Relaxed point defects in ZrHfC (F-43m)

Each is one defect in a periodic cell, named by the atoms that it adds and removes. Nearby atoms may have rearranged, and its site needn't be the most stable one. Unless it was free, the lattice is the bulk crystal's, which may come from another functional.

One C vacancy (C15Hf16Zr16), relaxed in r2SCAN:
47
Lattice="0 9.3375 0 -9.3375 0 0 0 0 9.3375" pbc="T T T"
Zr -8.235 1.102 1.102
Zr -5.776 3.561 1.106
Zr -3.541 5.797 1.106
Zr -1.119 8.219 1.118
Hf -3.435 1.209 1.209
C -1.179 1.189 1.189
Hf -1.228 3.436 1.222
C -3.489 3.485 1.187
C -5.853 5.848 1.187
Hf -8.129 5.903 1.209
Hf -5.901 8.109 1.222
C -8.149 8.158 1.189
Hf -1.228 1.222 3.436
Hf -3.437 3.44 3.44
Hf -5.898 5.901 3.44
Hf -8.115 8.109 3.436
C -3.489 1.187 3.485
C -1.184 3.487 3.487
C -8.15 5.848 3.485
C -5.851 8.154 3.487
Zr -5.776 1.106 3.561
Zr -8.231 3.561 3.561
Zr -1.108 5.786 3.565
Zr -3.551 8.229 3.565
Zr -3.541 1.106 5.797
C -5.853 1.187 5.848
C -8.15 3.485 5.848
Zr -1.108 3.565 5.786
Zr -8.231 5.797 5.797
C -1.182 5.85 5.85
Zr -5.772 8.229 5.786
C -3.488 8.155 5.85
Hf -8.129 1.209 5.903
Hf -5.898 3.44 5.901
Hf -3.43 5.907 5.907
Hf -1.218 8.119 5.87
Hf -5.901 1.222 8.109
Hf -8.115 3.436 8.109
Hf -1.218 5.87 8.119
Hf -3.467 8.119 8.119
Zr -1.119 1.118 8.219
C -8.149 1.189 8.158
C -5.851 3.487 8.154
Zr -3.551 3.565 8.229
Zr -5.772 5.786 8.229
C -3.488 5.85 8.155
Zr -8.22 8.219 8.219
